Relaxed point defects in RaZn2As2 (I4/mmm)

Each is one defect in a periodic cell, named by the atoms that it adds and removes. Nearby atoms may have rearranged, and its site needn't be the most stable one. Unless it was free, the lattice is the bulk crystal's, which may come from another functional.

Ra in place of one As atom (As19Ra11Zn20, charge +3), loosely relaxed in r2SCAN+rVV10:
50
Lattice="6.2034 2.0678 6.8813 6.2034 -6.2034 -6.8813 -2.0678 10.339 -6.8813" pbc="T T T"
Zn 6.331 4.386 -10.753
Zn 4.109 6.075 -10.486
As 7.899 4.144 -8.789
As -0.064 8.296 -8.791
As 4.206 0.085 -8.736
Ra 4.232 3.392 -8.554
Ra 6.199 -6.154 -6.873
Ra 6.201 -2.041 -6.932
Ra 1.957 6.341 -6.767
Ra 6.271 6.417 -6.777
Ra 6.532 1.867 -6.389
As 8.286 -3.924 -5.134
As 4.184 4.159 -5.144
As 4.153 -0.008 -4.909
As 8.313 4.295 -4.92
As 4.062 8.336 -4.881
As -0.01 8.367 -4.932
As 8.371 -0.013 -4.764
Zn 10.335 3.386 -4.046
Zn 8.28 6.549 -3.751
Zn 4.144 2.096 -3.529
Zn 2.105 4.132 -3.546
Zn 6.249 4.165 -3.453
Zn 4.214 6.206 -3.542
Zn 6.215 8.37 -3.49
Zn 4.127 -2.052 -3.414
Zn 8.25 -2.115 -3.367
Zn 6.2 -0.098 -3.354
Zn 2.051 -0.036 -3.406
Zn 0.105 6.194 -3.354
Zn 2.008 8.287 -3.353
Zn 4.025 10.347 -3.362
Zn 10.406 -0.023 -3.325
Zn 8.258 2.038 -3.276
As 2.088 2.108 -2.039
As 6.174 2.119 -1.961
As 2.181 6.148 -1.977
As 6.452 6.214 -2.02
As 6.165 -2.228 -1.932
As 10.34 -2.077 -1.883
Ra 4.165 8.228 -0.344
Ra 8.185 0.04 -0.082
Ra 4.14 0.053 -0.131
Ra 4.135 4.197 -0.071
Ra 7.996 3.94 0.485
As 10.247 -1.792 1.747
As 6.093 2.004 2.027
As 6.158 6.3 1.953
Zn 4.052 2.124 3.478
Zn 6.145 4.141 3.473

Ra in place of one As atom (As19Ra11Zn20, charge +5), relaxed in r2SCAN+rVV10:
50
Lattice="6.2034 2.0678 6.8813 6.2034 -6.2034 -6.8813 -2.0678 10.339 -6.8813" pbc="T T T"
Ra 4.271 3.806 -8.883
As 4.186 0.239 -8.695
As 8.034 4.151 -8.691
As -0.079 8.281 -8.71
Ra 6.233 -2.025 -7.017
Ra 6.294 6.425 -6.785
Ra 1.926 6.339 -6.633
Ra 6.423 1.848 -6.459
As 4.181 4.129 -5.167
As 8.301 4.189 -4.951
As 8.253 -4.049 -4.936
As 4.127 -0.08 -4.889
As 0.003 8.338 -4.897
As 4.101 8.333 -4.861
As 8.345 -0.039 -4.766
Zn 10.339 3.43 -3.969
Zn 0.607 10.438 -3.893
Zn 6.177 -3.657 -3.786
Zn 7.828 6.266 -3.784
Zn 4.192 6.172 -3.566
Zn 4.117 2.051 -3.52
Zn 6.179 4.05 -3.452
Zn 2.115 4.118 -3.54
Zn 6.184 -0.105 -3.389
Zn 2.017 -0.02 -3.37
Zn 4.016 -2.03 -3.314
Zn 8.326 -2.04 -3.27
Zn 10.386 0.042 -3.329
Zn 8.241 2.022 -3.283
Zn 0.112 6.204 -3.308
Zn 2.087 8.24 -3.301
Zn 6.139 8.347 -3.328
Zn 4.071 10.353 -3.335
As 6.166 2.033 -1.951
As 2.1 2.104 -1.999
As 2.211 6.122 -1.956
As 6.348 6.121 -1.908
As 6.15 -2.245 -1.836
As 10.36 -1.981 -1.801
Ra 4.173 0.041 -0.186
Ra 4.13 8.193 -0.227
Ra 0.031 0.041 0.016
Ra 8.224 0.072 0.038
Ra 4.125 4.125 0.023
Ra 8.043 3.96 0.394
As 10.297 -1.981 1.96
As 6.149 6.294 1.995
As 6.09 2.028 2.065
Zn 6.175 4.179 3.492
Zn 4.137 2.208 3.609

Ra in place of one As atom (As19Ra11Zn20, charge +2, atomic moments summing to 0.4 μB), loosely relaxed in r2SCAN+rVV10:
50
Lattice="6.2034 2.0678 6.8813 6.2034 -6.2034 -6.8813 -2.0678 10.339 -6.8813" pbc="T T T"
Zn 6.185 4.389 -10.426
Zn 4.126 6.037 -10.428
As 4.218 0.078 -8.721
As 8.115 4.142 -8.743
As 0.013 8.279 -8.742
Ra 3.799 3.39 -8.527
Ra 6.229 -2.04 -6.885
Ra 6.251 6.345 -6.853
Ra 6.214 -6.163 -6.844
Ra 1.961 6.349 -6.71
Ra 6.473 1.909 -6.501
As 8.304 -3.982 -5.097
As 4.196 4.155 -5.106
As 4.166 -0.015 -4.879
As 8.315 4.277 -4.901
As 4.085 8.335 -4.886
As 0.021 8.411 -4.885
As 8.352 0.044 -4.782
Zn 10.381 3.422 -4.015
Zn 8.219 6.577 -3.822
Zn 4.18 2.092 -3.488
Zn 2.115 4.139 -3.51
Zn 4.232 6.217 -3.525
Zn 6.204 8.385 -3.487
Zn 4.146 -2.081 -3.386
Zn 8.257 -2.106 -3.41
Zn 6.247 4.17 -3.432
Zn 2.036 8.32 -3.352
Zn 2.075 -0.053 -3.347
Zn 6.205 -0.084 -3.348
Zn 10.395 -0.01 -3.331
Zn 8.257 2.09 -3.281
Zn 0.121 6.211 -3.345
Zn 4.076 10.318 -3.278
As 2.104 2.107 -2.011
As 2.194 6.161 -1.961
As 6.45 6.221 -1.993
As 6.194 -2.221 -1.935
As 10.339 -2.072 -1.889
As 6.185 2.126 -1.92
Ra 4.173 8.235 -0.278
Ra 8.191 0.042 -0.099
Ra 4.137 0.074 -0.022
Ra 4.147 4.19 -0.018
Ra 8.023 3.904 0.612
As 10.21 -1.778 1.724
As 6.171 6.29 1.979
As 6.107 1.969 2.089
Zn 4.044 2.086 3.483
Zn 6.142 4.13 3.518

Ra in place of one As atom (As19Ra11Zn20, charge +4, atomic moments summing to 0.5 μB), loosely relaxed in r2SCAN+rVV10:
50
Lattice="6.2034 2.0678 6.8813 6.2034 -6.2034 -6.8813 -2.0678 10.339 -6.8813" pbc="T T T"
Ra 4.594 3.575 -8.8
As -0.066 8.287 -8.777
As 4.192 0.184 -8.693
As 8.073 4.14 -8.713
Ra 6.187 -2.036 -6.907
Ra 6.237 -6.174 -6.846
Ra 1.96 6.285 -6.792
Ra 6.286 6.423 -6.686
Ra 6.506 1.859 -6.315
As 4.175 4.146 -5.167
As 8.131 -4.07 -4.876
As 4.113 -0.003 -4.902
As 8.314 4.316 -4.866
As 0.027 8.281 -4.936
As 4.029 8.326 -4.894
As 8.368 -0.044 -4.713
Zn 10.327 3.385 -4.02
Zn 0.676 10.417 -3.989
Zn 5.978 -3.984 -3.601
Zn 8.146 6.498 -3.573
Zn 4.113 2.107 -3.523
Zn 2.105 4.134 -3.537
Zn 6.196 4.128 -3.462
Zn 4.16 6.185 -3.538
Zn 4.049 -2 -3.392
Zn 6.179 -0.103 -3.364
Zn 1.997 0.003 -3.396
Zn 6.119 8.346 -3.435
Zn 4.053 10.344 -3.374
Zn 8.283 -2.099 -3.257
Zn 10.413 0.013 -3.29
Zn 0.104 6.183 -3.31
Zn 2.065 8.194 -3.307
Zn 8.26 2.041 -3.232
As 2.085 2.12 -1.998
As 6.151 2.085 -1.966
As 6.277 6.163 -1.98
As 6.157 -2.212 -1.875
As 2.165 6.114 -1.919
As 10.362 -2.02 -1.799
Ra 4.153 0.029 -0.252
Ra 4.167 8.207 -0.278
Ra 8.172 0.082 -0.01
Ra 4.075 4.132 0.045
Ra 8.04 4.018 0.343
As 10.198 -1.844 1.839
As 6.064 2.042 2.036
As 6.153 6.295 1.982
Zn 6.168 4.184 3.487
Zn 4.11 2.194 3.601

Zn in place of one As atom (As19Ra10Zn21, charge +1), loosely relaxed in r2SCAN+rVV10:
50
Lattice="6.2034 2.0678 6.8813 6.2034 -6.2034 -6.8813 -2.0678 10.339 -6.8813" pbc="T T T"
Zn 6.322 3.902 -10.251
Zn 3.874 6.299 -10.269
Zn 4.386 1.95 -10.228
Zn 4.131 4.126 -9.074
As 4.186 -0.098 -8.794
As -0.012 8.293 -8.81
Ra 6.217 -2.097 -6.858
Ra 6.27 1.986 -6.893
Ra 2.063 6.229 -6.926
Ra 6.234 6.255 -6.878
Ra -2.049 10.34 -6.862
As 4.192 4.134 -5.124
As 4.1 0.043 -4.977
As 0.092 8.181 -4.992
As 4.108 8.303 -4.99
As 8.276 -0.005 -4.923
As 8.094 -4.303 -4.729
As 8.459 4.315 -4.72
Zn 4.126 6.194 -3.566
Zn 4.076 -1.984 -3.475
Zn 10.37 -0.061 -3.453
Zn 6.179 0.035 -3.455
Zn 4.14 2.099 -3.511
Zn 2.111 4.116 -3.521
Zn 6.227 4.17 -3.484
Zn 0.059 6.122 -3.466
Zn 6.122 8.334 -3.468
Zn 8.252 -2.099 -3.397
Zn 2.038 0.017 -3.437
Zn 8.308 2.092 -3.399
Zn 8.159 6.463 -3.386
Zn 2.125 8.217 -3.437
As 2.105 2.097 -1.954
As 6.18 2.115 -1.978
As 2.118 6.141 -1.98
As 6.109 6.226 -1.964
As 10.356 -2.1 -1.926
As 6.169 -2.007 -1.936
As 2.117 10.275 -1.86
Ra 4.114 0.031 0.001
Ra 8.207 0.06 -0.039
Ra 4.127 4.133 -0.012
Ra 8.245 4.088 -0.028
Ra 4.14 8.262 0.055
As 10.214 -1.947 1.85
As 6.136 2.074 1.949
As 6.229 6.164 1.896
Zn 6.202 0.006 3.438
Zn 6.212 4.132 3.443
Zn 4.097 2.025 3.5

Zn in place of one As atom (As19Ra10Zn21, charge +3), relaxed in r2SCAN+rVV10:
50
Lattice="6.2034 2.0678 6.8813 6.2034 -6.2034 -6.8813 -2.0678 10.339 -6.8813" pbc="T T T"
Zn 4.143 1.905 -10.399
Zn 6.331 4.163 -10.358
Zn 4.134 4.122 -8.986
As 4.176 0.056 -8.788
As -0.05 8.273 -8.771
Ra 6.238 -2.06 -6.92
Ra 6.272 1.965 -6.839
Ra 2.001 6.247 -6.833
Ra 6.26 6.287 -6.833
As 4.165 4.107 -5.111
As 8.226 -4.159 -4.906
As 4.111 -0.047 -4.945
As 8.279 -0.004 -4.947
As 8.329 4.18 -4.911
As -0.01 8.331 -4.876
As 4.118 8.308 -4.939
Zn 4.158 6.185 -3.557
Zn 6.19 -4.008 -3.519
Zn 6.192 -0.034 -3.486
Zn 10.348 0.008 -3.472
Zn 4.143 2.048 -3.504
Zn 2.094 4.127 -3.517
Zn 6.184 4.085 -3.492
Zn 8.162 6.203 -3.489
Zn 4.094 -2.039 -3.383
Zn 8.269 -2.039 -3.42
Zn 2.043 -0.001 -3.423
Zn 8.283 2.035 -3.429
Zn 0.047 6.186 -3.423
Zn 2.1 8.284 -3.382
Zn 6.15 8.289 -3.389
As 6.211 2.023 -1.978
As 2.109 2.095 -1.972
As 6.226 6.145 -1.954
As 2.164 6.166 -1.985
As 6.187 -2.146 -1.914
As 10.326 -2.01 -1.913
As 2.009 10.36 -1.875
Ra 0.016 0.029 -0.015
Ra 4.141 0.021 -0.03
Ra 8.243 0.026 0.007
Ra 4.143 4.126 -0.016
Ra 4.126 8.252 -0.022
Ra 8.178 4.046 0.086
As 6.192 6.234 1.926
As 10.33 -2.079 2.001
As 6.148 2.081 1.973
Zn 6.185 0.018 3.448
Zn 4.13 2.114 3.493
Zn 6.2 4.159 3.458

Zn in place of one As atom (As19Ra10Zn21, charge -1), relaxed in r2SCAN+rVV10:
50
Lattice="6.2034 2.0678 6.8813 6.2034 -6.2034 -6.8813 -2.0678 10.339 -6.8813" pbc="T T T"
Ra 4.167 4.131 -13.664
Zn 4.1 2.077 -10.06
Zn 4.159 6.188 -10.053
Zn 6.205 4.153 -10.035
As 4.122 -0.156 -8.818
As 0.044 8.297 -8.837
Zn 4.143 4.131 -8.743
Ra 6.246 2.016 -6.959
Ra 2.01 6.278 -6.958
Ra 6.202 -2.118 -6.868
Ra 6.278 6.248 -6.894
As 4.111 4.141 -5.187
As 4.126 0.022 -5
As 8.27 -0.008 -4.984
As 4.11 8.297 -4.989
As 8.243 -4.172 -4.88
As 8.291 4.154 -4.923
As -0.04 8.318 -4.862
Zn 4.132 2.102 -3.558
Zn 2.059 4.13 -3.56
Zn 6.178 4.176 -3.556
Zn 4.062 6.191 -3.568
Zn 8.279 -2.077 -3.458
Zn 4.181 -2.044 -3.457
Zn 10.336 -0.078 -3.461
Zn 2.079 0.007 -3.46
Zn 6.201 0.049 -3.477
Zn 8.288 2.066 -3.469
Zn -0.042 6.195 -3.475
Zn 6.196 8.266 -3.477
Zn 2.065 8.284 -3.434
Zn 8.296 6.195 -3.211
As 2.109 2.099 -1.992
As 6.16 2.127 -2.019
As 2.049 6.147 -2.012
As 6.043 6.195 -2.01
As 10.38 -2.137 -1.949
As 6.236 -1.937 -1.932
As 2.218 10.312 -1.89
Ra 8.198 4.094 -0.104
Ra 4.114 0.024 0.015
Ra 8.265 -0.009 -0.01
Ra 4.112 4.148 -0.037
Ra 4.144 8.285 0.034
As 6.207 2.074 1.906
As 6.186 6.191 1.873
As 10.361 -2.062 1.987
Zn 6.255 -0.004 3.434
Zn 4.152 2.003 3.443
Zn 6.222 4.128 3.425

Zn in place of one As atom (As19Ra10Zn21, charge -3), loosely relaxed in r2SCAN+rVV10:
50
Lattice="6.2034 2.0678 6.8813 6.2034 -6.2034 -6.8813 -2.0678 10.339 -6.8813" pbc="T T T"
Ra 4.109 4.1 -13.603
Zn 6.055 4.164 -10.186
Zn 4.179 6.047 -10.19
Zn 4.104 2.236 -10.146
As 4.111 -0.089 -8.855
As 0.041 8.279 -8.841
Zn 4.162 4.148 -8.616
Ra 2.111 2.124 -6.995
Ra 2.101 6.183 -6.96
Ra 6.196 -2.101 -6.861
Ra 6.168 2.103 -6.946
Ra 6.191 6.146 -6.92
As 8.338 -4.073 -5.05
As 4.135 0.044 -4.965
As 8.271 0.005 -4.959
As 8.197 4.115 -5.017
As 0.028 8.247 -4.977
As 4.133 8.268 -4.964
As 4.078 4.156 -4.919
Zn 4.184 -2.074 -3.475
Zn 8.28 -2.101 -3.483
Zn 2.073 -0.013 -3.47
Zn 8.282 2.108 -3.495
Zn 6.198 4.2 -3.465
Zn -0.047 6.22 -3.466
Zn 2.051 8.272 -3.464
Zn 6.231 8.261 -3.495
Zn 10.324 -0.08 -3.423
Zn 6.206 0.043 -3.447
Zn 4.11 2.095 -3.432
Zn 2.044 4.116 -3.41
Zn 4.076 6.207 -3.419
Zn 8.448 6.212 -3.304
As 6.237 -2.012 -1.977
As 6.203 2.112 -1.959
As 6.146 6.25 -1.967
As 2.164 10.309 -1.974
As 10.367 -2.175 -1.949
As 2.035 2.019 -1.92
As 2.003 6.189 -1.927
Ra 8.248 -0.005 -0.06
Ra 4.166 4.171 -0.058
Ra 4.107 -0.017 0.025
Ra 4.127 8.303 0.03
As 10.312 -1.998 1.879
As 6.233 2.072 1.872
As 6.19 6.188 1.929
Zn 6.256 0.003 3.418
Zn 4.14 1.993 3.384
Zn 6.206 4.098 3.415

Zn in place of one As atom (As19Ra10Zn21, charge +2, atomic moments summing to 0.5 μB), loosely relaxed in r2SCAN+rVV10:
50
Lattice="6.2034 2.0678 6.8813 6.2034 -6.2034 -6.8813 -2.0678 10.339 -6.8813" pbc="T T T"
Zn 4.29 1.93 -10.297
Zn 6.328 4.015 -10.296
Zn 4.138 4.125 -9.027
As 4.192 -0.031 -8.786
As -0.038 8.284 -8.788
Ra 6.217 -2.078 -6.89
Ra 6.268 1.984 -6.876
Ra 2.041 6.239 -6.901
Ra 6.239 6.26 -6.862
As 4.184 4.119 -5.126
As 4.096 -0.002 -4.967
As 4.115 8.304 -4.978
As 8.273 0.003 -4.935
As 0.057 8.246 -4.937
As 8.151 -4.232 -4.802
As 8.407 4.256 -4.805
Zn 4.141 6.187 -3.573
Zn 6.173 0 -3.473
Zn 10.358 -0.027 -3.462
Zn 4.142 2.076 -3.516
Zn 2.109 4.121 -3.52
Zn 6.21 4.122 -3.484
Zn 6.043 -4.024 -3.437
Zn 8.254 -2.061 -3.405
Zn 4.075 -2.007 -3.422
Zn 2.036 0.01 -3.428
Zn 8.304 2.071 -3.407
Zn 0.062 6.143 -3.441
Zn 8.161 6.354 -3.422
Zn 2.128 8.252 -3.414
Zn 6.122 8.312 -3.424
As 2.108 2.096 -1.964
As 6.195 2.064 -1.98
As 2.149 6.155 -1.983
As 6.157 6.183 -1.959
As 6.172 -2.066 -1.921
As 10.339 -2.05 -1.919
As 2.07 10.316 -1.866
Ra 0.019 0.003 -0.001
Ra 4.131 0.02 -0.02
Ra 8.23 0.035 -0.031
Ra 4.129 4.123 -0.013
Ra 8.21 4.07 0.021
Ra 4.133 8.264 0.014
As 10.256 -2.005 1.925
As 6.214 6.195 1.908
As 6.14 2.078 1.961
Zn 6.194 0.01 3.44
Zn 4.114 2.077 3.504
Zn 6.205 4.147 3.452

Zn in place of one As atom (As19Ra10Zn21, charge -2, atomic moments summing to 0.5 μB), loosely relaxed in r2SCAN+rVV10:
50
Lattice="6.2034 2.0678 6.8813 6.2034 -6.2034 -6.8813 -2.0678 10.339 -6.8813" pbc="T T T"
Ra 4.134 4.108 -13.646
Zn 4.099 2.158 -10.115
Zn 6.137 4.172 -10.108
Zn 4.161 6.118 -10.139
As 4.117 -0.12 -8.839
As 0.047 8.281 -8.84
Zn 4.145 4.139 -8.702
Ra 2.057 6.211 -6.959
Ra 6.19 -2.105 -6.862
Ra 6.2 2.086 -6.949
Ra 6.219 6.183 -6.907
As 8.287 -4.122 -4.967
As 4.129 0.029 -4.983
As 8.268 -0.002 -4.971
As 8.242 4.133 -4.978
As 4.091 4.155 -5.019
As 4.12 8.282 -4.98
As -0.007 8.289 -4.921
Zn 4.183 -2.067 -3.472
Zn 8.278 -2.087 -3.466
Zn 2.077 -0.009 -3.463
Zn 6.201 0.044 -3.462
Zn 4.125 2.098 -3.496
Zn 8.284 2.088 -3.485
Zn 2.053 4.124 -3.473
Zn 6.184 4.186 -3.507
Zn -0.042 6.211 -3.472
Zn 4.075 6.208 -3.481
Zn 6.213 8.257 -3.49
Zn 10.331 -0.08 -3.444
Zn 2.06 8.283 -3.448
Zn 8.369 6.2 -3.274
As 10.374 -2.158 -1.952
As 6.232 -1.978 -1.954
As 2.078 2.055 -1.951
As 6.186 2.116 -1.981
As 2.026 6.173 -1.962
As 6.104 6.222 -1.977
As 2.197 10.313 -1.931
Ra 8.266 4.162 -0.105
Ra 4.111 -0.003 0.026
Ra 8.263 -0.01 -0.033
Ra 4.139 4.156 -0.04
Ra 4.138 8.296 0.028
As 10.329 -2.035 1.917
As 6.222 2.076 1.891
As 6.19 6.19 1.906
Zn 6.26 -0.002 3.423
Zn 4.147 1.996 3.41
Zn 6.22 4.116 3.422

One Zn vacancy (As38Ra19Zn37, charge -2), relaxed in r2SCAN+rVV10:
94
Lattice="0 0 13.7626 -6.2034 10.339 6.8813 -8.2712 -12.4069 0" pbc="T T T"
Ra -8.269 -12.38 0.108
As -2.151 2.072 1.913
As -6.214 -6.19 1.963
As -2.058 -2.069 1.965
Zn -10.21 -8.399 3.441
Zn -6.332 -8.403 3.449
Zn -4.163 -6.237 3.439
Zn -6.21 -4.122 3.438
Zn -4.115 -2.047 3.44
Zn -6.222 0.015 3.446
Zn -1.939 0.132 3.441
Zn -4.172 2.066 3.377
Zn -8.272 -6.185 3.507
As -8.273 -4.062 4.947
As -4.137 -4.149 4.933
As -8.3 0.022 4.945
As -4.147 0.003 4.916
As -4.141 4.117 4.918
As -8.274 -8.207 4.974
Ra -6.225 -6.207 6.845
Ra -2.045 -2.07 6.846
Ra -2.038 2.067 6.771
Ra -10.338 -6.202 6.857
Ra -6.184 -2.053 6.871
Ra -10.346 -2.049 6.923
Ra -10.347 2.05 6.917
Ra -6.187 2.072 6.856
Ra -6.196 6.207 6.886
As -8.29 -8.266 8.815
As -12.42 -4.135 8.846
As -8.271 -4.134 8.825
As -4.135 -4.125 8.82
As -12.334 0.005 8.801
As -8.181 0 8.817
As -4.084 0.004 8.805
As -8.27 4.125 8.819
As -4.129 4.131 8.807
Zn -8.269 -10.334 10.322
Zn -10.341 -8.283 10.326
Zn -6.238 -8.281 10.325
Zn -8.283 -6.204 10.328
Zn -4.159 -6.199 10.321
Zn -10.37 -4.124 10.328
Zn -6.205 -4.15 10.328
Zn -8.256 -2.067 10.328
Zn -4.111 -2.062 10.32
Zn -12.534 -1.945 10.321
Zn -10.312 -0.012 10.261
Zn -6.146 -0.023 10.318
Zn -2.039 0 10.323
Zn -8.252 2.051 10.328
Zn -4.106 2.062 10.31
Zn -6.197 4.086 10.314
Zn -8.264 6.186 10.319
Zn -4.139 6.193 10.318
Zn -6.209 8.237 10.384
As -10.344 -6.225 11.831
As -6.216 -6.225 11.838
As -10.335 -2.073 11.8
As -6.185 -2.096 11.829
As -2.058 -2.068 11.837
As -10.333 2.042 11.797
As -6.177 2.023 11.826
As -2.057 2.055 11.831
As -6.205 6.105 11.828
As -6.205 10.254 11.848
Ra -12.412 -4.142 13.736
Ra -12.441 -0.004 13.656
Ra -8.292 -0.009 13.738
Ra -8.281 -4.144 13.769
Ra -4.138 -4.137 13.788
Ra -4.13 0.012 13.8
Ra -8.294 4.117 13.752
Ra -4.131 4.111 13.805
Ra -8.273 -8.308 13.87
As -10.325 -6.191 15.729
As -14.455 -2.055 15.696
As -10.347 -2.046 15.689
As -6.207 -2.046 15.702
As -10.392 2.081 15.688
As -6.299 2.078 15.695
As -6.204 6.216 15.709
Zn -10.332 -4.123 17.199
Zn -12.409 -2.066 17.208
Zn -8.285 -2.031 17.196
Zn -10.369 0.011 17.193
Zn -8.335 2.08 17.201
Zn -6.217 4.132 17.208
Zn -8.274 6.208 17.211
Zn -4.108 6.179 17.21
Zn -6.188 8.279 17.209
As -12.402 -4.138 18.712
As -12.421 -0.01 18.715
As -8.292 4.142 18.71
